Relaxed structures: Al0.6875Ga0.3125P0.625Sb0.375/AlAs0.125P0.875 on GaAs(110)

Each layer is strained to the substrate's lattice, and an alloy is one quasirandom cell.

Bulk AlAs0.125P0.875, strained in its (110) plane (16 Al, 2 As and 14 P atoms), relaxed in r2SCAN+rVV10:
32
Lattice="7.9917 0 0 0 11.302 0 0 0 7.6391" pbc="T T T"
P 2.005 4.264 0.945
P 5.987 4.265 0.947
Al 3.998 5.645 0.948
P 2.005 9.892 0.949
P 5.987 9.894 0.949
Al 7.986 11.241 0.917
Al 7.99 5.637 0.955
Al 4.002 11.277 0.952
Al 2.041 2.81 2.825
P 4.004 1.416 2.859
As 7.985 1.421 2.86
Al 5.952 2.846 2.863
P 4.003 7.091 2.856
P 7.985 7.091 2.856
Al 1.998 8.461 2.865
Al 5.993 8.469 2.858
As 2.004 4.269 4.783
P 5.986 4.265 4.783
Al 4.037 5.681 4.781
Al 7.949 5.673 4.774
P 2.005 9.892 4.78
P 5.987 9.893 4.78
Al 0 11.248 4.814
Al 3.996 11.284 4.777
P 4.003 1.416 6.69
P 7.984 1.414 6.69
Al 1.999 2.773 6.723
Al 5.992 2.809 6.687
P 4.003 7.093 6.693
P 7.985 7.09 6.693
Al 2.004 8.453 6.684
Al 5.987 8.461 6.691

A superlattice of the two layers (54 Al, 4 As, 10 Ga, 48 P and 12 Sb atoms), relaxed in r2SCAN:
128
Lattice="7.9917 0 0 0 11.302 0 0 0 31.5535" pbc="T T T"
Al 0.161 11.276 0.9
Al 3.84 11.272 0.887
Sb 5.997 4.358 0.962
P 1.998 9.792 1
Sb 1.996 4.338 1.065
Ga 0.007 5.971 1.085
Ga 3.99 5.963 1.086
Sb 5.998 9.822 1.065
Al 5.999 2.845 3.049
Sb 0.077 1.331 3.133
Sb 3.926 1.332 3.124
Al 1.995 8.568 3.119
P 0.042 7.178 3.182
P 3.948 7.179 3.176
Al 2 3.049 3.323
Al 5.992 8.429 3.298
Sb 5.986 4.314 5.167
P 2.001 4.362 5.245
Ga 0.126 5.797 5.18
Al 3.851 5.82 5.175
P 1.998 9.824 5.184
P 5.992 9.838 5.212
Al 0.011 11.139 5.276
Al 3.984 11.142 5.273
P 0.058 1.355 7.11
P 3.939 1.355 7.112
Ga 1.998 2.794 7.053
P 0.035 7.167 7.133
P 3.956 7.165 7.135
Ga 5.993 8.388 7.063
Al 5.996 2.604 7.151
Al 1.997 8.5 7.156
Al 0.181 11.291 9.038
Al 3.817 11.291 9.045
Sb 5.995 4.333 9.141
P 1.997 9.807 9.15
Sb 1.995 4.324 9.2
Ga 3.987 5.948 9.179
Ga 0.006 5.954 9.183
Sb 5.996 9.856 9.199
Al 5.997 2.845 11.247
Al 1.995 8.57 11.246
Sb 0.069 1.322 11.279
Sb 3.93 1.322 11.292
P 0.041 7.179 11.274
P 3.948 7.179 11.265
Al 5.992 8.432 11.426
Al 1.998 3.032 11.47
Sb 5.988 4.329 13.345
Ga 0.121 5.813 13.265
Al 3.855 5.828 13.256
P 1.997 9.802 13.328
P 1.999 4.364 13.383
P 5.994 9.807 13.379
Al 0.006 11.137 13.428
Al 3.99 11.135 13.443
Ga 1.999 2.809 15.238
P 0.025 1.367 15.258
P 3.974 1.37 15.276
P 0.023 7.092 15.275
P 3.973 7.096 15.263
Al 2 8.448 15.286
Ga 5.993 8.412 15.285
Al 5.997 2.683 15.381
P 2.005 4.233 17.148
Al 0 5.6 17.15
Al 3.996 5.612 17.137
Al 0.01 11.221 17.142
P 5.986 4.228 17.201
P 2.007 9.879 17.186
P 5.988 9.883 17.161
Al 3.989 11.258 17.19
Al 2.041 2.781 19.032
P 4.007 1.396 19.091
As 7.98 1.402 19.082
Al 5.951 2.83 19.116
P 4.006 7.06 19.056
P 7.982 7.06 19.057
Al 1.999 8.426 19.081
Al 5.994 8.447 19.063
As 2.004 4.249 20.986
P 5.987 4.249 21.022
Al 4.038 5.662 20.995
Al 7.95 5.654 20.989
P 2.005 9.862 20.999
P 5.987 9.866 20.99
Al 0.001 11.221 21.031
Al 3.995 11.255 20.998
P 4.002 1.39 22.908
P 7.987 1.388 22.908
Al 1.999 2.752 22.93
Al 5.993 2.784 22.91
P 4.002 7.071 22.913
P 7.987 7.068 22.913
Al 2.004 8.431 22.908
Al 5.989 8.437 22.9
P 2.005 4.245 24.79
P 5.988 4.25 24.794
Al 0 5.618 24.82
Al 3.997 5.626 24.814
P 2.006 9.862 24.819
P 5.988 9.868 24.795
Al 4.002 11.25 24.807
Al 7.988 11.216 24.776
P 4.006 1.4 26.702
As 7.983 1.405 26.714
Al 2.042 2.788 26.663
Al 5.952 2.832 26.697
P 4.006 7.058 26.741
P 7.984 7.058 26.739
Al 1.999 8.426 26.738
Al 5.994 8.441 26.702
As 2.006 4.246 28.621
P 5.986 4.237 28.618
P 2.007 9.882 28.637
P 5.986 9.887 28.595
Al 3.991 11.255 28.606
Al 4.03 5.649 28.685
Al 7.958 5.638 28.673
Al 0.006 11.216 28.657
Al 5.992 8.396 30.442
P 0.016 1.369 30.538
P 3.981 1.369 30.52
Al 1.999 2.714 30.511
Al 5.994 2.719 30.455
P 0.016 7.127 30.546
P 3.982 7.128 30.558
Al 2.002 8.474 30.558
